Relaxed structures from a DFT study of Ru at the coincidence interface of Rh(111) with Al-terminated α-Al2O3(0001)

They can include metastable forms and reference structures, such as a clean host or a free molecule. Learned potentials proposed many of the starting structures, and made any amorphous part.

A slab (Al32O48Rh83Ru), relaxed in r2SCAN with the first 28 atoms held:
164
Lattice="8.0621 4.6547 0 -8.0621 4.6547 0 0 0 35.74" pbc="T T F"
O 1.308 0.843 13.251
O 2.65 3.039 13.251
O 0.077 3.103 13.251
O -2.723 3.17 13.251
O 5.34 3.17 13.251
O -3.954 5.43 13.251
O -1.381 5.367 13.251
O 4.108 5.43 13.251
O 6.681 5.367 13.251
O 1.308 5.497 13.251
O 2.65 7.694 13.251
O 0.077 7.757 13.251
Al -1.342 2.328 13.843
Al -5.373 4.655 13.843
Al 2.689 4.655 13.843
Al -1.342 6.983 13.843
Rh 0.012 1.548 16.164
Rh 2.687 1.564 16.164
Rh -4.019 3.876 16.164
Rh -1.344 3.891 16.164
Rh 1.336 3.872 16.164
Rh 4.043 3.876 16.164
Rh 6.718 3.891 16.164
Rh -2.695 6.199 16.164
Rh 0.012 6.203 16.164
Rh 2.687 6.219 16.164
Rh 5.367 6.199 16.164
Rh 1.336 8.527 16.164
Al 0.001 0.001 6.5
Al -4.03 2.328 6.5
Al 4.032 2.328 6.5
Al 0.001 4.655 6.5
O 2.576 1.531 6.708
O 0.039 1.661 6.708
O 1.419 3.792 6.708
O -1.455 3.859 6.708
O 6.607 3.859 6.708
O -3.991 3.988 6.708
O 4.07 3.988 6.708
O -2.612 6.12 6.708
O 5.451 6.12 6.708
O 2.576 6.186 6.708
O 0.039 6.315 6.708
O 1.42 8.447 6.708
Al -1.342 2.328 7.623
Al -5.373 4.655 7.623
Al 2.689 4.655 7.623
Al -1.342 6.983 7.623
Al 1.345 2.328 7.876
Al -2.686 4.655 7.876
Al 5.376 4.655 7.876
Al 1.345 6.983 7.876
O -1.342 0.876 8.885
O -2.6 3.054 8.885
O -0.085 3.055 8.885
O -5.373 3.203 8.885
O 2.689 3.203 8.885
O -6.631 5.381 8.885
O -4.116 5.382 8.885
O 1.431 5.381 8.885
O 3.946 5.382 8.885
O -1.342 5.531 8.885
O -2.6 7.708 8.885
O -0.085 7.709 8.885
Al 0.001 0.001 9.773
Al -4.03 2.328 9.773
Al 4.032 2.328 9.773
Al 0.001 4.655 9.773
Al -1.342 2.328 10.22
Al -5.373 4.655 10.22
Al 2.689 4.655 10.22
Al -1.342 6.983 10.22
O 0.011 1.448 11.09
O 2.774 1.613 11.091
O -4.02 3.776 11.09
O 4.042 3.776 11.091
O -1.257 3.94 11.091
O 1.25 3.923 11.09
O 6.805 3.94 11.091
O 0.011 6.103 11.09
O -2.781 6.251 11.091
O 2.774 6.268 11.091
O 5.281 6.251 11.09
O 1.25 8.578 11.091
Al 1.345 2.328 12.083
Al -2.686 4.655 12.083
Al 5.376 4.655 12.083
Al 1.345 6.983 12.083
Al 0.001 0.001 12.347
Al -4.03 2.328 12.347
Al 4.033 2.328 12.347
Al 0.001 4.655 12.347
Rh -1.343 0.789 18.324
Rh -5.374 3.116 18.323
Rh -2.676 3.095 18.324
Rh -0.012 3.097 18.324
Rh 2.688 3.116 18.323
Rh -6.708 5.423 18.326
Rh -4.043 5.425 18.323
Rh -1.343 5.444 18.326
Rh 1.354 5.423 18.323
Rh 4.019 5.425 18.326
Rh -2.677 7.75 18.323
Rh -0.012 7.752 18.323
Rh -4.031 2.327 20.495
Rh -1.344 2.327 20.515
Rh 1.342 2.327 20.495
Rh 4.03 2.327 20.496
Rh -5.376 4.654 20.512
Rh -2.688 4.654 20.495
Rh -0.001 4.653 20.496
Rh 2.687 4.654 20.512
Rh 5.374 4.655 20.495
Rh 8.061 4.654 20.496
Rh -1.345 6.981 20.512
Rh 1.343 6.982 20.495
Rh -2.687 1.552 22.71
Rh -0.001 1.552 22.709
Rh 2.687 1.552 22.706
Rh -6.719 3.879 22.707
Rh -4.035 3.881 22.699
Rh -1.344 3.878 22.709
Rh 1.347 3.881 22.699
Rh 4.031 3.879 22.706
Rh -2.688 6.206 22.707
Rh 0 6.206 22.706
Rh 2.687 6.206 22.706
Rh -1.344 8.529 22.699
Rh -1.344 0.787 24.92
Rh -5.373 3.104 24.911
Rh -2.678 3.097 24.92
Rh -0.01 3.097 24.921
Rh 2.685 3.104 24.911
Rh 5.376 3.105 24.911
Rh -6.715 5.428 24.908
Rh -4.03 5.429 24.911
Rh -1.344 5.435 24.908
Rh 1.343 5.428 24.911
Rh 4.027 5.428 24.909
Rh -0.001 7.759 24.911
Rh -0.007 0.012 27.083
Rh -4.018 2.327 27.083
Ru -1.344 2.327 27.12
Rh 1.329 2.326 27.082
Rh 4.031 2.327 27.082
Rh -2.681 4.643 27.082
Rh -0.008 4.643 27.083
Rh -5.374 4.654 27.09
Rh 2.686 4.654 27.09
Rh 5.381 4.667 27.082
Rh -1.344 6.983 27.09
Rh 1.343 6.982 27.082
Rh -2.678 1.557 29.234
Rh -0.012 1.557 29.234
Rh -6.716 3.876 29.234
Rh -4.038 3.88 29.242
Rh -1.345 3.866 29.234
Rh 1.345 3.88 29.242
Rh 4.024 3.877 29.234
Rh -5.373 6.202 29.234
Rh -2.688 6.21 29.234
Rh -0.003 6.21 29.234
Rh 2.682 6.202 29.234
Rh -1.346 8.527 29.242

A slab (Al32O48Rh83Ru), relaxed in r2SCAN with the first 28 atoms held:
164
Lattice="8.0621 4.6547 0 -8.0621 4.6547 0 0 0 35.74" pbc="T T F"
O 1.308 0.843 13.251
O 2.65 3.039 13.251
O 0.077 3.103 13.251
O -2.723 3.17 13.251
O 5.34 3.17 13.251
O -3.954 5.43 13.251
O -1.381 5.367 13.251
O 4.108 5.43 13.251
O 6.681 5.367 13.251
O 1.308 5.497 13.251
O 2.65 7.694 13.251
O 0.077 7.757 13.251
Al -1.342 2.328 13.843
Al -5.373 4.655 13.843
Al 2.689 4.655 13.843
Al -1.342 6.983 13.843
Rh 0.012 1.548 16.164
Rh 2.687 1.564 16.164
Rh -4.019 3.876 16.164
Rh -1.344 3.891 16.164
Rh 1.336 3.872 16.164
Rh 4.043 3.876 16.164
Rh 6.718 3.891 16.164
Rh -2.695 6.199 16.164
Rh 0.012 6.203 16.164
Rh 2.687 6.219 16.164
Rh 5.367 6.199 16.164
Rh 1.336 8.527 16.164
Al 0.001 0.001 6.5
Al -4.03 2.328 6.5
Al 4.032 2.328 6.5
Al 0.001 4.655 6.5
O 2.576 1.531 6.708
O 0.04 1.661 6.708
O 1.419 3.793 6.708
O -1.455 3.859 6.708
O 6.607 3.859 6.708
O -3.991 3.988 6.708
O 4.07 3.988 6.708
O -2.612 6.12 6.708
O 5.45 6.12 6.708
O 2.576 6.186 6.708
O 0.04 6.315 6.708
O 1.419 8.447 6.708
Al -1.343 2.328 7.623
Al -5.373 4.655 7.623
Al 2.689 4.655 7.623
Al -1.342 6.983 7.623
Al 1.345 2.328 7.877
Al -2.686 4.655 7.877
Al 5.376 4.655 7.877
Al 1.345 6.983 7.877
O -1.342 0.876 8.885
O -2.6 3.054 8.885
O -0.085 3.055 8.885
O -5.373 3.203 8.885
O 2.689 3.203 8.885
O -6.631 5.381 8.885
O -4.116 5.382 8.885
O 1.431 5.381 8.885
O 3.946 5.382 8.885
O -1.342 5.531 8.885
O -2.6 7.708 8.885
O -0.085 7.709 8.885
Al 0.001 0.001 9.773
Al -4.03 2.328 9.773
Al 4.032 2.328 9.773
Al 0.001 4.655 9.773
Al -1.342 2.328 10.22
Al -5.373 4.655 10.22
Al 2.689 4.655 10.22
Al -1.342 6.983 10.22
O 0.011 1.448 11.09
O 2.774 1.613 11.09
O -4.02 3.776 11.09
O 4.042 3.776 11.09
O -1.257 3.94 11.09
O 1.25 3.923 11.09
O 6.805 3.94 11.091
O 0.011 6.103 11.09
O -2.781 6.251 11.09
O 2.774 6.268 11.09
O 5.281 6.251 11.09
O 1.25 8.578 11.09
Al 1.345 2.328 12.083
Al -2.686 4.655 12.083
Al 5.376 4.655 12.083
Al 1.345 6.983 12.083
Al 0.001 0.001 12.347
Al -4.03 2.328 12.347
Al 4.033 2.328 12.347
Al 0.001 4.655 12.347
Rh -1.343 0.789 18.326
Rh -5.373 3.116 18.325
Rh -2.677 3.095 18.325
Rh -0.013 3.097 18.324
Rh 2.688 3.116 18.324
Rh -6.708 5.422 18.324
Rh -4.043 5.425 18.324
Rh -1.343 5.443 18.324
Rh 1.354 5.422 18.324
Rh 4.019 5.425 18.326
Rh -2.677 7.75 18.325
Rh -0.012 7.753 18.324
Rh -1.345 2.326 20.514
Rh 1.342 2.326 20.494
Rh 4.03 2.326 20.495
Rh -5.376 4.654 20.512
Rh -2.689 4.655 20.496
Rh -0.002 4.653 20.495
Rh 2.685 4.653 20.514
Rh 5.373 4.654 20.497
Rh -1.345 6.981 20.512
Rh 1.342 6.981 20.494
Rh 4.03 6.981 20.497
Rh -0.001 9.308 20.497
Rh -0.001 1.551 22.707
Rh 2.686 1.551 22.705
Rh -4.033 3.877 22.707
Rh -1.344 3.878 22.707
Rh 1.345 3.88 22.702
Rh 4.031 3.878 22.707
Rh 6.716 3.878 22.708
Rh -2.689 6.202 22.702
Rh -0.001 6.205 22.705
Rh 2.686 6.206 22.707
Rh 5.373 6.205 22.708
Rh 1.339 8.534 22.702
Rh -1.345 0.776 24.914
Rh 1.342 0.775 24.911
Rh -5.379 3.105 24.905
Rh -2.688 3.102 24.914
Rh 0 3.103 24.905
Rh 2.687 3.104 24.91
Rh -4.032 5.428 24.91
Rh -1.345 5.43 24.911
Rh 1.344 5.429 24.91
Rh 4.03 5.429 24.914
Rh -2.688 7.753 24.905
Rh -0.003 7.757 24.91
Rh -1.347 2.325 27.106
Rh 1.341 2.325 27.086
Rh 4.028 2.327 27.086
Rh 2.679 4.65 27.094
Rh -5.375 4.654 27.093
Rh -2.69 4.662 27.088
Rh -0.003 4.654 27.086
Rh 5.373 4.656 27.101
Rh -1.344 6.982 27.093
Rh 1.342 6.979 27.086
Rh 4.031 6.98 27.101
Rh 0.005 9.304 27.088
Rh -0.023 1.548 29.246
Rh 2.684 1.55 29.243
Rh -4.025 3.862 29.246
Rh -1.359 3.861 29.246
Rh 1.34 3.876 29.242
Rh 4.036 3.894 29.246
Rh 6.707 3.893 29.247
Rh -2.689 6.207 29.242
Rh -0.003 6.205 29.243
Rh 2.703 6.203 29.246
Ru 5.373 6.205 29.175
Rh 1.343 8.531 29.242

A slab (Al32O48Rh84Ru), relaxed in r2SCAN with the first 28 atoms held:
165
Lattice="8.0621 4.6547 0 -8.0621 4.6547 0 0 0 35.74" pbc="T T F"
O 1.308 0.843 13.251
O 2.65 3.039 13.251
O 0.077 3.103 13.251
O -2.723 3.17 13.251
O 5.34 3.17 13.251
O -3.954 5.43 13.251
O -1.381 5.367 13.251
O 4.108 5.43 13.251
O 6.681 5.367 13.251
O 1.308 5.497 13.251
O 2.65 7.694 13.251
O 0.077 7.757 13.251
Al -1.342 2.328 13.843
Al -5.373 4.655 13.843
Al 2.689 4.655 13.843
Al -1.342 6.983 13.843
Rh 0.012 1.548 16.164
Rh 2.687 1.564 16.164
Rh -4.019 3.876 16.164
Rh -1.344 3.891 16.164
Rh 1.336 3.872 16.164
Rh 4.043 3.876 16.164
Rh 6.718 3.891 16.164
Rh -2.695 6.199 16.164
Rh 0.012 6.203 16.164
Rh 2.687 6.219 16.164
Rh 5.367 6.199 16.164
Rh 1.336 8.527 16.164
Ru 1.304 2.223 5.321
Al 0.044 0.029 6.145
Al -4.021 2.35 6.414
O -2.596 1.498 6.647
O 6.67 3.948 6.649
O -4.01 4.005 6.648
O 2.57 1.597 6.731
O -1.381 3.848 6.715
O 4.08 3.957 6.723
O -2.591 6.148 6.679
O 2.596 6.204 6.667
O 0.086 6.32 6.684
O 1.409 8.494 6.684
O 0.099 1.636 6.818
O 1.366 3.737 6.752
Al -0.009 4.718 7.279
Al -3.956 6.982 7.273
Al -1.294 7.046 7.494
Al -1.382 2.346 7.64
Al -5.387 4.634 7.613
Al 2.732 4.686 7.573
Al -2.662 4.653 7.747
Al 5.397 4.701 7.807
Al 1.337 7.035 7.816
Al 1.349 2.307 8.112
O 1.346 5.32 8.731
O -4.087 5.532 8.687
O -1.241 5.464 8.773
O -2.657 7.687 8.763
O -1.343 0.916 8.855
O -2.619 3.08 8.858
O -0.076 3.118 8.879
O -5.374 3.232 8.858
O 2.764 3.174 8.863
O -6.604 5.367 8.939
O 3.922 5.398 8.869
O -0.112 7.718 8.869
Al -4.037 2.35 9.781
Al 8.03 4.656 9.791
Al 0.006 4.658 9.914
Al -3.992 6.972 9.904
Al -1.295 6.992 10.212
Al -1.377 2.328 10.272
Al -5.436 4.628 10.298
Al 2.747 4.663 10.264
O -4.02 3.799 11.047
O 6.78 3.95 11.047
O -2.743 6.234 11.032
O 2.754 6.285 11.049
O 0.013 1.458 11.061
O 4.068 3.763 11.085
O -1.253 3.942 11.091
O 1.282 3.922 11.058
O 0.025 6.097 11.071
O -5.268 6.26 11.076
O 5.254 6.251 11.073
O 1.209 8.558 11.09
Al 1.343 2.326 12.144
Al -2.685 4.654 12.137
Al 5.381 4.659 12.143
Al 1.343 6.983 12.147
Al -4.031 2.328 12.383
Al 4.034 2.33 12.425
Al 0 4.656 12.426
Al 8.06 4.654 12.385
Rh -1.343 0.787 18.33
Rh -5.374 3.115 18.33
Rh -2.678 3.095 18.33
Rh -0.011 3.098 18.33
Rh 2.688 3.115 18.33
Rh -6.709 5.423 18.33
Rh -4.042 5.425 18.33
Rh -1.343 5.442 18.33
Rh 1.353 5.423 18.33
Rh 4.02 5.426 18.33
Rh -2.678 7.75 18.33
Rh -0.011 7.753 18.33
Rh -1.345 2.327 20.52
Rh 1.342 2.327 20.5
Rh 4.03 2.326 20.501
Rh -5.376 4.654 20.52
Rh -2.689 4.654 20.5
Rh -0.001 4.654 20.501
Rh 2.686 4.654 20.52
Rh 5.373 4.654 20.5
Rh 8.061 4.654 20.501
Rh -1.345 6.981 20.52
Rh 1.342 6.981 20.5
Rh 4.03 6.981 20.501
Rh 0 1.551 22.71
Rh 2.687 1.552 22.71
Rh -4.031 3.878 22.71
Rh -1.345 3.879 22.71
Rh 1.342 3.878 22.711
Rh 4.031 3.878 22.71
Rh 6.718 3.879 22.71
Rh -2.689 6.205 22.711
Rh 0 6.205 22.71
Rh 2.687 6.206 22.71
Rh 5.373 6.205 22.711
Rh 1.342 8.533 22.711
Rh -1.344 0.776 24.915
Rh 1.343 0.775 24.915
Rh -5.375 3.103 24.915
Rh -2.688 3.103 24.915
Rh -0.001 3.103 24.915
Rh 2.687 3.103 24.915
Rh 5.374 3.103 24.915
Rh -4.032 5.43 24.915
Rh -1.344 5.431 24.915
Rh 1.343 5.43 24.915
Rh 4.03 5.43 24.915
Rh -0.001 7.757 24.915
Rh -1.345 2.327 27.097
Rh 1.343 2.327 27.09
Rh 4.03 2.327 27.091
Rh -5.376 4.654 27.097
Rh -2.688 4.654 27.09
Rh -0.001 4.654 27.091
Rh 2.686 4.654 27.097
Rh 5.374 4.654 27.09
Rh 8.061 4.654 27.091
Rh -1.345 6.981 27.096
Rh 1.343 6.981 27.09
Rh 4.03 6.981 27.091
Rh -0.003 1.55 29.244
Rh 2.685 1.55 29.244
Rh -4.034 3.877 29.244
Rh -1.346 3.877 29.244
Rh 1.341 3.877 29.245
Rh 4.028 3.877 29.244
Rh 6.716 3.877 29.244
Rh -2.69 6.205 29.244
Rh -0.003 6.204 29.244
Rh 2.684 6.205 29.244
Rh 5.372 6.205 29.244
Rh 1.341 8.532 29.244
